Relaxed structures from a DFT study of randomly placed Cl atoms on N sites in Mo2N (I41/amd); 3.1 per 100 lattice sites, or 9% of the N sites

They can include metastable forms, forms that only their symmetry keeps from distorting, and reference structures, such as a clean host or a free molecule. Many lattices were held, and may come from another functional. Learned potentials proposed many of the starting structures, and made any amorphous part.

A periodic cell (6 Cl, 128 Mo and 58 N atoms), relaxed in PBEsol with the lattice free:
192
Lattice="-6.3058 -10.5426 -4.1094 10.5574 -6.3473 -4.1264 2.1043 -6.3287 12.3326" pbc="T T T"
Mo 2.113 -14.756 -6.329
Mo 4.245 -16.814 -6.198
N 4.227 -14.746 -5.981
Mo 4.199 -12.648 -5.925
Mo -2.085 -12.686 -4.743
N 2.139 -10.592 -4.273
N 2.138 -14.753 -4.245
Mo 2.221 -12.673 -4.241
Mo 6.399 -12.649 -4.238
N -2.085 -10.641 -4.189
Mo 2.11 -16.84 -4.1
N 6.364 -14.768 -4.13
N 6.373 -10.558 -4.076
Mo 2.103 -8.511 -4.119
Mo 0.005 -14.798 -3.972
Mo -4.195 -10.578 -3.95
Mo 0.01 -10.538 -3.987
Mo 6.333 -8.453 -4.038
Mo 4.255 -14.709 -3.891
Mo 4.251 -10.577 -3.912
Mo 8.484 -10.524 -3.9
Cl -2.278 -12.714 -2.528
Mo 2.115 -14.881 -2.15
Mo 4.379 -12.664 -2.166
Mo 2.077 -10.413 -2.17
Mo 0.027 -8.483 -2.236
Mo 4.249 -8.386 -2.222
Mo 8.425 -8.449 -2.161
Mo 4.209 -4.335 -2.157
N 6.373 -16.899 -2.147
N 6.389 -12.647 -2.104
Mo -4.225 -8.387 -2.132
Mo 6.331 -6.329 -2.066
N 2.156 -16.925 -1.986
Mo 4.274 -16.852 -1.995
Mo 6.338 -14.758 -1.989
Mo 6.394 -10.513 -1.969
Mo -2.116 -10.372 -2.016
N 2.132 -8.402 -1.979
Mo 2.242 -6.337 -2.013
N 6.339 -4.223 -1.997
Mo -0.139 -12.636 -1.946
Mo 8.396 -12.566 -1.931
Mo -4.404 -12.497 -1.868
N 6.32 -8.424 -1.926
N -2.101 -8.348 -1.888
Mo -2.201 -6.264 -1.915
Cl 2.133 -12.635 -1.643
Mo 0.048 -6.281 -0.592
Mo 4.176 -18.976 -0.15
Mo -0.023 -14.773 -0.19
Mo 2.121 -4.235 -0.161
Mo -0.002 -2.125 -0.159
Mo 4.281 -14.728 -0.112
Mo -4.143 -10.511 -0.117
N 0.029 -8.361 -0.098
N 4.233 -8.45 -0.107
Mo 4.229 -6.347 -0.138
Mo 6.267 -16.796 -0.048
Mo 8.454 -14.748 0.043
Mo 6.36 -12.671 0.034
N 4.175 -12.639 -0.003
Mo 0.018 -10.5 -0.039
Mo 8.506 -10.502 -0.039
N 8.454 -8.388 -0.034
N 4.216 -4.209 -0.016
Mo 2.13 -16.95 0.12
N 4.202 -16.845 0.126
Mo -2.055 -12.698 0.104
Mo 4.255 -10.54 0.089
Mo 10.567 -8.466 0.105
N 0.04 -4.239 0.058
N -4.163 -12.658 0.19
N 0.062 -12.657 0.158
N 8.46 -12.604 0.152
Mo -2.066 -8.409 0.207
Mo 2.125 -8.438 0.158
Mo 6.346 -8.449 0.173
Mo 2.128 -12.697 0.609
Mo 6.363 -19.01 1.476
Cl 0.052 -6.304 1.644
Mo -2.078 -14.828 1.841
Mo -2.095 -10.488 1.832
Mo 2.142 -19.014 1.857
N 0.027 -14.84 1.88
Mo 6.358 -14.758 1.857
Mo 6.354 -10.544 1.879
N 4.275 -19.008 1.99
N 4.279 -14.817 2.029
Mo 10.589 -10.551 2.003
Mo 2.124 -10.508 2.046
Mo 4.213 -8.529 2.003
N 4.276 -6.424 1.993
Mo 6.352 -6.337 1.965
N -0.091 -2.041 2.015
Mo -0.004 -16.955 2.099
Mo 2.14 -14.866 2.081
Mo 4.324 -12.68 2.136
N -0.009 -10.66 2.066
N 8.453 -10.595 2.091
Mo 0.074 -8.589 2.059
Mo 8.45 -8.476 2.087
Mo 4.233 -16.909 2.237
N 8.461 -14.813 2.156
Mo 8.437 -12.694 2.22
N 4.267 -10.589 2.205
Mo 2.256 -6.467 2.213
Mo 4.284 -4.383 2.181
Mo -4.242 -12.658 2.257
Mo -0.112 -12.738 2.271
Mo -0.067 -4.081 2.259
Cl 6.342 -19.005 3.721
N 2.037 -19.059 3.949
Mo 2.18 -12.678 3.868
N -2.104 -10.411 3.943
Mo 0.227 -14.941 3.961
Mo -4.356 -14.788 3.988
N 6.375 -14.737 3.985
Mo -2.183 -12.401 3.981
N 6.315 -10.561 3.98
Mo 2.124 -4.217 3.951
Mo 2.141 -16.982 4.104
Mo 6.378 -12.653 4.09
Mo 10.533 -12.692 4.14
N 10.492 -10.55 4.139
Mo 6.356 -8.481 4.138
Mo 2.105 -8.443 4.072
N 6.331 -6.343 4.094
Mo 6.317 -21.272 4.246
Mo 4.107 -19.044 4.156
Mo 6.347 -16.755 4.226
N 2.214 -14.792 4.214
Mo 4.251 -14.816 4.159
N 2.144 -10.586 4.156
Mo 8.435 -10.603 4.207
Mo 0.049 -10.524 4.161
Mo 0.004 -6.311 4.249
Mo 4.218 -6.333 4.161
Mo 8.441 -14.751 4.282
Mo 4.219 -10.599 4.309
N 2.1 -6.318 4.309
Cl -2.045 -14.745 4.435
Mo -0.019 -12.748 5.521
Mo 4.234 -16.906 5.967
Mo -0.001 -16.826 5.983
N 2.057 -12.7 6.01
Mo 8.434 -12.663 6.01
Mo 0.007 -8.456 6.001
Mo 4.208 -8.52 5.987
N 2.135 -4.229 6.015
Mo 2.131 -18.971 6.063
Mo 8.423 -16.87 6.142
Mo 6.341 -14.792 6.127
Mo 10.619 -14.748 6.136
Mo 4.185 -12.675 6.1
Mo -2.067 -10.555 6.098
Mo 6.295 -10.566 6.088
N 2.128 -16.872 6.223
N -2.105 -16.752 6.226
N -2.095 -12.661 6.184
N 6.329 -12.685 6.207
N 2.099 -8.449 6.186
N 6.304 -16.877 6.337
Mo 2.167 -14.793 6.337
N 10.561 -12.663 6.257
Mo 2.108 -10.59 6.263
Mo 10.498 -10.581 6.263
N 6.329 -8.498 6.265
Mo 2.123 -6.351 6.38
Mo -2.133 -14.715 6.719
Cl 0.081 -12.618 7.754
Mo 4.207 -10.593 7.974
N 8.483 -12.696 8.134
N 4.209 -8.555 8.085
N -0.023 -8.409 8.122
Mo 2.325 -12.732 8.183
N 4.357 -12.705 8.214
Mo 8.49 -10.601 8.209
Mo 4.219 -6.525 8.196
Mo 0.022 -14.887 8.336
Mo 6.383 -12.696 8.327
Mo -0.092 -10.428 8.348
Mo 2.079 -8.449 8.305
Mo 10.554 -12.655 8.374
Mo 6.307 -8.43 8.389
Mo -2.052 -12.496 8.499
N 4.205 -10.524 10.068
Mo 2.116 -6.359 10.093
Mo 2.126 -10.425 10.238
Mo 4.164 -8.384 10.199
N -0.041 -10.483 10.459
N 2.106 -6.395 12.226

A periodic cell (6 Cl, 128 Mo and 58 N atoms), relaxed in PBEsol with the lattice free:
192
Lattice="-8.4573 4.2277 -8.1271 8.4787 4.2152 -8.1583 0.0233 -12.7212 -8.1734" pbc="T T T"
N 0.073 -4.269 -24.39
N -0.004 -2.136 -22.354
Mo 0.044 -4.207 -22.268
Mo 2.094 -4.257 -20.512
N -2.08 -6.287 -20.435
N 2.2 -6.393 -20.336
Mo -2.006 -4.209 -20.29
N 2.137 -2.114 -20.323
Mo -4.21 -6.481 -20.165
Mo 0.034 -2.17 -20.241
Mo 0.061 2.107 -20.211
Mo 4.271 -6.324 -19.98
Mo 0.07 -4.225 -18.485
Mo 4.244 -4.216 -18.477
N 2.266 -0.009 -18.526
Mo 0.057 4.242 -18.46
Mo -4.22 -4.287 -18.44
N 2.145 -4.253 -18.434
Mo -2.161 -2.414 -18.356
Mo 0.281 0.101 -18.388
Mo -2.117 -6.467 -18.29
Cl -2.051 -0.098 -18.255
Mo 2.095 -6.421 -18.222
N -2.089 -4.417 -18.176
Mo 2.123 -2.13 -18.213
Mo -0.042 -2.101 -16.53
Mo 0.028 2.112 -16.542
Mo -0.007 6.327 -16.494
Mo -4.214 -6.367 -16.426
Mo 4.208 -6.239 -16.422
Mo 2.131 -4.306 -16.351
N -0.026 -4.204 -16.406
N 4.272 -4.193 -16.396
Mo -4.213 -2.163 -16.444
Mo 4.355 -2.079 -16.382
Mo 2.108 0.025 -16.412
Mo 0.066 -6.238 -16.256
N -4.212 -4.279 -16.314
N -4.183 -0.059 -16.269
N -0.043 0.01 -16.287
N 0.029 4.226 -16.331
Mo -6.344 -8.497 -16.23
Mo 6.38 -4.232 -16.209
N -4.333 -8.509 -16.097
Mo -2.354 -8.382 -16.114
Mo -2.104 -4.328 -16.076
Mo -6.32 -4.21 -16.073
Mo 2.13 4.205 -16.095
Mo -2.081 4.277 -16.106
Mo -2.105 0.02 -15.918
Cl 4.386 -8.502 -15.849
Mo 2.145 -2.088 -14.909
Mo 2.162 -6.396 -14.461
Mo 6.375 -2.126 -14.462
N 0.018 2.088 -14.459
Mo 6.345 -6.323 -14.44
N 0.086 -2.16 -14.384
Mo -6.305 -2.128 -14.389
N -4.183 2.132 -14.445
Mo -2.067 2.091 -14.355
Mo 2.106 2.095 -14.36
Mo -2.12 6.362 -14.388
N -0.079 6.379 -14.392
Mo -6.355 -6.343 -14.284
N -4.222 -6.324 -14.314
Mo -0.002 -4.307 -14.297
Mo 4.3 -4.274 -14.287
N 4.214 -2.185 -14.251
N -4.187 -2.104 -14.339
Mo 4.31 -0.108 -14.341
Mo 1.918 6.397 -14.28
Mo -2.095 -6.369 -14.246
N 0.05 -6.411 -14.159
N 4.243 -6.43 -14.247
Mo -4.191 -4.218 -14.201
Mo -2.055 -2.204 -14.242
Mo 0.031 -0.053 -14.17
N 4.25 1.956 -14.218
Mo -0.006 4.217 -14.201
Mo -4.227 0.009 -14.145
Mo 0.002 -8.481 -13.973
Mo -4.368 -8.327 -13.973
Mo 4.229 -8.481 -13.625
Cl 2.17 -2.177 -12.667
Mo 6.304 -4.249 -12.585
Mo -6.256 -4.229 -12.462
Mo 2.159 4.229 -12.485
N 6.434 -2.177 -12.351
Mo 0.135 2.071 -12.367
Mo -2.084 -8.56 -12.266
N 2.124 -6.427 -12.31
N 6.375 -6.309 -12.323
Mo -2.099 -4.289 -12.334
N -6.344 -2.129 -12.302
Mo -2.071 -0.122 -12.334
Mo -4.35 2.136 -12.338
Mo -2.122 4.404 -12.285
Mo 0.04 6.335 -12.261
Mo -4.213 -6.265 -12.189
Mo -4.213 -2.123 -12.236
Mo -0.138 -2.147 -12.224
Mo 6.354 -0.058 -12.225
Mo -6.321 -0.024 -12.17
N 2.189 2.131 -12.238
N 6.365 2.073 -12.228
Mo 2.062 -8.522 -12.133
N -2.107 -6.395 -12.133
Mo -0.015 -6.407 -12.073
Mo 4.253 -6.268 -12.083
Mo 2.027 -4.41 -12.131
N -2.161 -2.185 -12.116
Mo 4.396 -2.205 -12.086
Mo 2.089 0.05 -12.137
Mo 4.273 2.043 -12.108
Mo 0.012 -10.58 -12.037
Cl -2.107 2.124 -11.78
Mo 0.031 4.237 -10.604
Mo -4.186 -4.218 -10.384
Mo 0.016 -0.11 -10.375
Mo -4.179 0.027 -10.409
N 2.108 4.187 -10.383
N 6.332 4.228 -10.407
Mo -0.013 -8.512 -10.324
Mo 4.065 -4.273 -10.288
Mo -0.014 -4.218 -10.327
Mo 4.241 -0.043 -10.332
Mo 4.212 4.124 -10.302
Mo -2.071 -10.575 -10.175
Mo 2.146 -10.605 -10.167
N -2.103 -8.434 -10.159
Mo 2.174 -6.386 -10.168
N -2.099 -4.211 -10.221
Mo -6.291 -2.016 -10.204
Mo 6.449 -1.941 -10.241
N -6.336 4.223 -10.164
Mo 2.147 -2.133 -10.109
N -2.073 0.032 -10.145
N 6.371 0.053 -10.087
Mo 2.189 2.042 -10.117
Mo -6.358 2.113 -10.07
Mo 6.355 2.119 -10.135
N -2.054 4.145 -10.091
Mo -4.202 4.241 -10.079
N 2.133 -8.488 -10.038
Mo -2.096 -6.335 -10.045
N 2.045 -4.261 -10.028
Mo -2.081 -2.117 -10.016
N 2.127 -0.064 -10.031
N -6.297 0.024 -10.046
Mo -2.018 2.103 -9.534
Mo 4.292 -2.187 -8.41
N -4.22 -4.189 -8.287
N -4.235 -0.016 -8.302
Mo -4.27 2.037 -8.332
Cl -0.092 4.131 -8.259
Mo 2.232 4.22 -8.271
Mo 6.522 4.25 -8.321
Mo -0.003 -10.575 -8.182
N 0.04 -8.477 -8.248
N 0.046 -4.285 -8.226
Mo -0.004 -2.187 -8.198
Mo -4.211 -2.096 -8.177
N 0.067 -0.15 -8.245
N 4.277 -0.122 -8.215
Mo 4.229 1.929 -8.189
Mo -0.001 -6.364 -8.129
Mo -2.086 -4.213 -8.099
Mo 2.15 -4.251 -7.961
Mo -2.088 -0.139 -8.003
Mo 0.248 1.841 -8.042
Mo 2.184 -0.068 -7.941
Mo -1.891 2.025 -6.299
Mo -0.001 -8.462 -6.162
Mo -2.079 -2.19 -6.188
Mo -4.169 -0.233 -6.189
Mo 2.205 2.07 -6.184
Mo 0.021 -4.265 -6.122
Mo 2.177 -2.159 -6.147
N 0.027 -2.149 -6.084
Mo 0.042 -0.015 -6.113
Mo 4.262 0.026 -6.09
N 0.004 -6.363 -6.022
Cl -4.18 2.114 -5.963
N 4.263 2.197 -6.007
N 0.111 2.131 -5.942
Mo -2.114 -0.025 -4.327
Mo 2.162 -0.011 -4.158
N -2.145 2.057 -4.14
N 2.097 2.074 -4.089
Mo -0.02 -2.097 -3.966
N 2.069 -2.12 -4.048
Mo -0.015 -0.027 -2.068

A periodic cell (6 Cl, 128 Mo and 58 N atoms), relaxed in PBEsol with the lattice free:
192
Lattice="-8.4725 8.4749 0.0107 2.1123 2.0988 -12.264 -10.5628 -10.5704 -4.1034" pbc="T T T"
Mo -10.583 -2.146 -14.569
Mo -10.564 -6.326 -14.475
Mo -14.805 -2.057 -14.53
N -12.692 2.104 -14.462
N -12.705 -2.097 -14.354
Mo -6.387 -2.113 -14.425
Mo -10.597 2.121 -14.433
N -8.429 -6.345 -14.296
Mo -8.449 -4.229 -14.279
Mo -4.236 -4.207 -14.31
N -8.497 -2.096 -14.333
Mo -16.897 0.022 -14.336
Mo -14.768 2.121 -14.278
N -8.477 2.102 -14.265
Mo -12.64 -4.21 -14.246
N -4.249 -2.104 -14.213
Mo -12.723 0.012 -14.161
Mo -8.431 0.004 -14.167
Mo -10.655 4.236 -12.56
Mo -10.623 -4.175 -12.505
Mo -6.298 -4.223 -12.51
N -10.557 -2.094 -12.496
Mo -2.105 -0.023 -12.536
Mo -2.104 4.212 -12.519
N -10.469 -6.251 -12.396
N -14.762 -2.003 -12.428
Mo -14.789 0.043 -12.352
Mo -12.706 2.111 -12.354
N -6.338 2.102 -12.429
Mo -6.295 4.189 -12.38
N -6.37 6.329 -12.374
N -6.321 -2.126 -12.308
N -2.119 -2.132 -12.329
Mo -10.572 -0.002 -12.29
Mo -6.399 0.001 -12.325
N -10.571 2.141 -12.315
N -2.094 2.089 -12.299
Mo -8.373 -6.335 -12.181
N -6.291 -6.308 -12.168
Mo -12.669 -2.144 -12.234
Mo -8.44 -2.114 -12.227
Mo -8.473 2.069 -12.153
Mo 0.015 2.095 -12.161
Mo -4.201 2.154 -12.206
Mo -4.255 6.347 -12.226
Mo -8.468 6.381 -12.166
Mo -6.308 8.465 -12.224
Mo -4.219 -2.189 -12.125
Mo -0.026 -0.025 -10.612
Mo -12.702 -0.055 -10.452
Mo -8.457 -0.029 -10.462
Mo -4.094 4.106 -10.513
N -10.613 4.232 -10.473
Mo -8.42 -8.432 -10.393
N -6.243 -4.268 -10.412
Mo -12.813 -4.174 -10.397
Mo -4.189 -4.151 -10.43
Mo -10.655 -1.987 -10.39
N -2.097 -0.011 -10.423
Mo -8.598 4.218 -10.387
N -2.077 4.224 -10.427
Mo -10.479 -6.484 -10.3
Mo -8.263 -4.307 -10.278
Mo -6.31 2.012 -10.344
Mo -6.405 6.49 -10.306
Mo -14.723 -2.132 -10.248
Mo -6.33 -2.125 -10.193
N -14.785 0.003 -10.205
N -10.597 0.017 -10.16
N -6.353 -0.036 -10.19
Mo -4.185 -0.023 -10.245
Mo -10.579 2.082 -10.202
Mo -2.107 2.097 -10.186
Mo -10.581 6.347 -10.188
N -10.517 -8.476 -10.086
Mo -6.365 -6.378 -10.059
N -14.834 -4.238 -10.058
N -6.387 8.509 -10.076
Cl -10.568 -4.224 -9.906
Cl -6.303 4.253 -9.7
Mo -8.582 2.045 -8.588
Mo -4.236 -2.031 -8.353
Mo -4.149 2.016 -8.42
N -8.437 -8.45 -8.286
Mo -6.529 -4.222 -8.296
Mo -12.676 -2.164 -8.308
N -12.702 -0.125 -8.326
N -8.504 -0.025 -8.341
Mo -2.316 0.002 -8.293
N -8.415 4.075 -8.281
Mo -10.474 4.236 -8.329
Mo -1.972 4.19 -8.296
Mo -8.423 -6.372 -8.184
N -12.649 -4.248 -8.211
Mo -8.444 -2.098 -8.15
Mo -12.752 1.878 -8.181
Cl -8.463 8.409 -8.248
Mo -12.691 -6.333 -8.098
N -8.563 -4.229 -8.122
Mo -16.965 -2.043 -8.142
N -4.336 0.008 -8.074
Mo -0.021 2.285 -8.12
Mo -8.531 6.106 -8.087
Mo -4.294 6.57 -8.095
Mo -10.564 -8.458 -7.973
Mo -6.388 -0.078 -8.044
Mo -14.816 0.009 -8.044
Mo -10.583 0.005 -8.028
Cl -4.267 4.254 -7.968
Mo -14.801 -4.179 -7.946
Mo -6.211 8.492 -7.909
Cl -12.718 4.201 -7.838
Mo -10.595 -4.241 -7.638
Mo -6.529 4.225 -7.381
Mo -10.725 2.09 -6.361
Mo -6.337 -2.096 -6.308
Mo -2.18 -2.082 -6.258
Mo -14.822 2.087 -6.261
Mo -2.077 2.128 -6.298
Mo -10.55 -6.393 -6.156
N -12.692 -2.075 -6.205
N -4.258 -2.139 -6.158
Mo -8.481 -0.183 -6.208
Mo -16.887 0.009 -6.165
Mo -12.724 0.049 -6.176
N -4.098 2.131 -6.225
Cl -8.403 2.228 -6.2
N -8.438 -6.365 -6.053
Mo -12.763 -4.25 -6.064
Mo -14.775 -2.108 -6.092
Mo -10.615 -2.103 -6.099
N -12.697 -6.346 -6.005
Mo -8.415 -4.246 -5.974
N -8.437 -2.182 -6.026
N -16.928 -2.1 -6.041
Mo -6.098 1.953 -6
N -12.744 2.219 -6.042
Mo -6.397 6.401 -6.015
N -8.543 6.528 -6.005
Mo -4.239 -0.019 -5.936
Mo -8.718 4.519 -5.94
Mo 0.066 0.06 -5.783
Mo -4.233 4.24 -5.653
Mo -4.217 -4.2 -5.582
Mo -14.751 0.014 -4.288
Mo -14.821 -4.233 -4.204
Mo -10.543 -4.248 -4.175
N -6.376 -2.133 -4.194
N -10.56 2.131 -4.229
N -2.092 2.144 -4.176
Mo -6.388 4.231 -4.167
Mo -10.586 -8.481 -4.142
N -10.556 -6.374 -4.09
Mo -12.697 -2.073 -4.094
N -2.11 -2.083 -4.12
Mo -6.356 -0.051 -4.149
Mo -2.12 0.034 -4.068
Mo -10.588 0.056 -4.114
N -14.809 2.106 -4.143
Mo -4.25 2.076 -4.064
Mo -8.451 -6.296 -3.952
Mo -6.395 -4.226 -4.038
N -14.798 -2.091 -3.988
N -10.6 -2.112 -3.993
Mo -4.224 -2.029 -3.987
Mo -10.586 4.229 -4.044
Mo -12.677 -6.347 -3.933
Mo -16.904 -2.114 -3.947
Mo -8.491 -2.136 -3.936
Mo -12.692 2.058 -3.92
N -6.363 2.112 -3.926
Mo -8.432 6.411 -3.91
N -6.324 6.366 -3.913
Mo -8.443 2.146 -3.81
Mo -4.228 -4.228 -2.184
Mo -8.471 0.002 -2.232
Mo -0.003 0.069 -2.169
Mo -8.463 4.167 -2.169
Mo -6.321 -2.129 -2.092
Mo -4.244 -0.032 -2.137
Mo -10.605 2.109 -2.111
N -6.371 4.244 -2.065
Mo -4.263 4.266 -2.12
Mo -2.165 -2.104 -2.018
N -6.359 0.005 -2.046
N -2.11 0.006 -1.976
Mo -2.059 2.121 -2.036
N -10.584 4.238 -1.965
Mo -6.365 2.116 -1.846
Mo -6.298 6.372 -1.835
N -8.454 8.467 -0.067
N -4.22 4.218 0.001
